Relaxed structures from a DFT study of the reaction Al(CH3)2* → AlCH3* + CH3* (decomposition of an adsorbed fragment; the group's CH3 moves to a surface Si atom that is three or more bonds from its site, and its Al atom bonds to a surface Si atom that is two bonds from its site) at the two atoms of one dimer (Si-Al(CH3)2 and Si-CH3) on otherwise clean Si(001)-2×1

They can include metastable forms and reference structures, such as a clean host or a free molecule. Learned potentials proposed many of the starting structures, and made any amorphous part.

A slab (AlC3H41Si112), relaxed in r2SCAN+rVV10 with the first 64 atoms held:
157
Lattice="15.3748 0 0 0 15.3748 0 0 0 25" pbc="T T F"
H 1.922 0.789 6
H 5.766 0.789 6
H 9.609 0.789 6
H 13.453 0.789 6
H 1.922 3.055 6
H 5.766 3.055 6
H 9.609 3.055 6
H 13.453 3.055 6
H 1.922 4.633 6
H 5.766 4.633 6
H 9.609 4.633 6
H 13.453 4.633 6
H 1.922 6.899 6
H 5.766 6.899 6
H 9.609 6.899 6
H 13.453 6.899 6
H 1.922 8.476 6
H 5.766 8.476 6
H 9.609 8.476 6
H 13.453 8.476 6
H 1.922 10.742 6
H 5.766 10.742 6
H 9.609 10.742 6
H 13.453 10.742 6
H 1.922 12.32 6
H 5.766 12.32 6
H 9.609 12.32 6
H 13.453 12.32 6
H 1.922 14.586 6
H 5.766 14.586 6
H 9.609 14.586 6
H 13.453 14.586 6
Si 1.922 1.922 6.968
Si 5.766 1.922 6.968
Si 9.609 1.922 6.968
Si 13.453 1.922 6.968
Si 1.922 5.766 6.968
Si 5.766 5.766 6.968
Si 9.609 5.766 6.968
Si 13.453 5.766 6.968
Si 1.922 9.609 6.968
Si 5.766 9.609 6.968
Si 9.609 9.609 6.968
Si 13.453 9.609 6.968
Si 1.922 13.453 6.968
Si 5.766 13.453 6.968
Si 9.609 13.453 6.968
Si 13.453 13.453 6.968
Si 0 1.922 8.327
Si 3.844 1.922 8.327
Si 7.687 1.922 8.327
Si 11.531 1.922 8.327
Si 0 5.766 8.327
Si 3.844 5.766 8.327
Si 7.687 5.766 8.327
Si 11.531 5.766 8.327
Si 0 9.609 8.327
Si 3.844 9.609 8.327
Si 7.687 9.609 8.327
Si 11.531 9.609 8.327
Si 0 13.453 8.327
Si 3.844 13.453 8.327
Si 7.687 13.453 8.327
Si 11.531 13.453 8.327
Si 3.907 -0.001 9.687
Si 7.671 0 9.691
Si 15.349 0 9.69
Si 3.868 3.846 9.694
Si 7.63 3.847 9.692
Si 11.533 3.848 9.695
Si 15.309 3.842 9.68
Si 3.903 7.682 9.675
Si 7.667 7.687 9.679
Si 11.596 7.681 9.674
Si 15.358 7.686 9.683
Si 3.862 11.535 9.68
Si 7.637 11.53 9.681
Si 11.565 11.539 9.672
Si 15.317 11.534 9.677
Si 11.575 15.37 9.697
Si 1.948 -0.001 10.941
Si 1.889 3.84 10.937
Si 1.952 7.683 10.938
Si 9.64 7.679 10.924
Si 1.895 11.532 10.937
Si 9.605 11.548 10.923
Si 9.571 3.865 10.98
Si 9.62 15.362 10.978
Si 13.421 3.837 11.135
Si 5.783 7.672 11.127
Si 13.48 7.686 11.132
Si 5.741 11.539 11.127
Si 13.437 11.54 11.132
Si 13.469 15.371 11.149
Si 5.795 -0.001 11.15
Si 5.748 3.851 11.16
Si 9.695 9.614 12.189
Si 1.918 1.92 12.269
Si 9.598 1.926 12.289
Si 1.914 5.761 12.264
Si 9.547 5.801 12.302
Si 1.934 9.607 12.26
Si 9.605 13.429 12.301
Si 1.915 13.451 12.268
Si 13.45 5.762 12.534
Si 5.763 9.606 12.497
Si 13.47 9.613 12.525
Si 5.766 1.921 12.561
Si 13.441 1.922 12.555
Si 5.778 5.776 12.58
Si 5.762 13.446 12.56
Si 13.431 13.45 12.561
Si 7.862 9.609 13.59
Si 3.733 1.814 13.806
Si 11.417 1.818 13.823
Si 0.098 2.024 13.802
Si 7.788 2.023 13.827
Si 0.095 5.649 13.799
Si 11.411 5.827 13.765
Si 3.731 5.866 13.795
Si 3.753 9.5 13.791
Si 11.442 9.617 13.754
Si 0.113 9.716 13.785
Si 0.095 13.341 13.799
Si 7.774 13.351 13.849
Si 11.391 13.485 13.807
Si 3.731 13.56 13.803
Si 7.791 5.769 13.883
Si 2.845 3.842 14.539
Si 10.495 3.832 14.546
Si 0.98 7.683 14.521
Si 2.858 11.526 14.531
Si 0.983 15.369 14.535
Si 8.696 0.001 14.571
Si 10.792 7.735 15.02
Si 8.386 7.78 15.038
Si 10.865 11.521 15.008
Si 8.459 11.416 15.053
Si 8.289 3.868 15.243
Si 3.202 7.683 15.239
Si 10.915 15.347 15.225
Si 0.619 3.839 15.262
Si 0.632 11.524 15.253
Si 3.207 15.373 15.263
Al 7.389 9.618 16.351
H 12.618 7.694 16.715
H 4.981 10.339 16.723
H 12.682 11.54 16.699
C 11.591 11.558 16.748
C 11.528 7.644 16.755
H 11.244 6.702 17.23
C 5.705 9.774 17.319
H 11.257 10.709 17.345
H 11.289 12.477 17.256
H 11.167 8.46 17.381
H 5.256 8.814 17.574
H 5.868 10.341 18.241

A slab (AlC3H41Si112), relaxed in r2SCAN+rVV10 with the first 64 atoms held:
157
Lattice="15.3748 0 0 0 15.3748 0 0 0 25" pbc="T T F"
H 1.922 0.789 6
H 5.766 0.789 6
H 9.609 0.789 6
H 13.453 0.789 6
H 1.922 3.055 6
H 5.766 3.055 6
H 9.609 3.055 6
H 13.453 3.055 6
H 1.922 4.633 6
H 5.766 4.633 6
H 9.609 4.633 6
H 13.453 4.633 6
H 1.922 6.899 6
H 5.766 6.899 6
H 9.609 6.899 6
H 13.453 6.899 6
H 1.922 8.476 6
H 5.766 8.476 6
H 9.609 8.476 6
H 13.453 8.476 6
H 1.922 10.742 6
H 5.766 10.742 6
H 9.609 10.742 6
H 13.453 10.742 6
H 1.922 12.32 6
H 5.766 12.32 6
H 9.609 12.32 6
H 13.453 12.32 6
H 1.922 14.586 6
H 5.766 14.586 6
H 9.609 14.586 6
H 13.453 14.586 6
Si 1.922 1.922 6.968
Si 5.766 1.922 6.968
Si 9.609 1.922 6.968
Si 13.453 1.922 6.968
Si 1.922 5.766 6.968
Si 5.766 5.766 6.968
Si 9.609 5.766 6.968
Si 13.453 5.766 6.968
Si 1.922 9.609 6.968
Si 5.766 9.609 6.968
Si 9.609 9.609 6.968
Si 13.453 9.609 6.968
Si 1.922 13.453 6.968
Si 5.766 13.453 6.968
Si 9.609 13.453 6.968
Si 13.453 13.453 6.968
Si 0 1.922 8.327
Si 3.844 1.922 8.327
Si 7.687 1.922 8.327
Si 11.531 1.922 8.327
Si 0 5.766 8.327
Si 3.844 5.766 8.327
Si 7.687 5.766 8.327
Si 11.531 5.766 8.327
Si 0 9.609 8.327
Si 3.844 9.609 8.327
Si 7.687 9.609 8.327
Si 11.531 9.609 8.327
Si 0 13.453 8.327
Si 3.844 13.453 8.327
Si 7.687 13.453 8.327
Si 11.531 13.453 8.327
Si 3.907 -0.001 9.686
Si 7.67 0 9.691
Si 15.349 0 9.689
Si 3.868 3.846 9.693
Si 7.63 3.847 9.692
Si 11.533 3.848 9.695
Si 15.309 3.842 9.68
Si 3.902 7.682 9.675
Si 7.667 7.687 9.679
Si 11.596 7.681 9.675
Si 15.359 7.686 9.683
Si 3.862 11.535 9.68
Si 7.637 11.53 9.681
Si 11.565 11.539 9.672
Si 15.318 11.533 9.677
Si 11.575 15.37 9.697
Si 1.948 0 10.941
Si 1.889 3.84 10.937
Si 1.953 7.684 10.939
Si 9.639 7.679 10.923
Si 1.896 11.531 10.938
Si 9.604 11.548 10.923
Si 9.571 3.866 10.98
Si 9.62 15.362 10.978
Si 5.795 -0.001 11.15
Si 13.421 3.837 11.135
Si 5.782 7.672 11.127
Si 13.48 7.686 11.132
Si 5.741 11.539 11.127
Si 13.437 11.54 11.131
Si 13.469 15.371 11.15
Si 5.748 3.852 11.161
Si 9.695 9.614 12.189
Si 1.918 1.921 12.269
Si 9.599 1.927 12.289
Si 1.914 5.761 12.264
Si 9.548 5.801 12.302
Si 1.935 9.608 12.263
Si 9.605 13.43 12.301
Si 1.915 13.451 12.267
Si 13.45 5.761 12.534
Si 5.762 9.605 12.498
Si 13.471 9.613 12.525
Si 5.766 1.92 12.561
Si 13.442 1.923 12.555
Si 5.778 5.776 12.58
Si 5.761 13.445 12.559
Si 13.432 13.45 12.56
Si 7.861 9.609 13.59
Si 3.733 1.812 13.807
Si 11.418 1.819 13.823
Si 0.099 2.025 13.803
Si 7.788 2.024 13.826
Si 0.095 5.648 13.799
Si 11.41 5.826 13.765
Si 3.731 5.865 13.796
Si 3.755 9.497 13.796
Si 11.442 9.616 13.754
Si 0.113 9.719 13.787
Si 0.096 13.34 13.8
Si 7.773 13.352 13.848
Si 11.392 13.484 13.806
Si 3.73 13.559 13.802
Si 7.791 5.771 13.881
Si 2.846 3.84 14.539
Si 10.495 3.832 14.548
Si 0.977 7.682 14.518
Si 2.859 11.523 14.533
Si 0.983 15.369 14.536
Si 8.695 0.002 14.571
Si 10.793 7.734 15.019
Si 8.387 7.781 15.038
Si 10.864 11.52 15.007
Si 8.458 11.417 15.051
Si 8.287 3.869 15.242
Si 3.196 7.679 15.241
Si 10.915 15.346 15.221
Si 0.62 3.838 15.264
Si 0.633 11.524 15.257
Si 3.207 15.371 15.264
Al 7.39 9.62 16.352
H 12.625 7.647 16.702
H 12.674 11.476 16.71
C 11.585 11.557 16.75
C 11.534 7.645 16.751
H 5.114 10.582 16.98
H 11.213 6.728 17.249
H 11.331 12.502 17.234
H 5.136 8.845 17.349
H 11.216 8.491 17.361
C 5.73 9.761 17.36
H 11.199 10.743 17.365
H 5.969 9.999 18.402
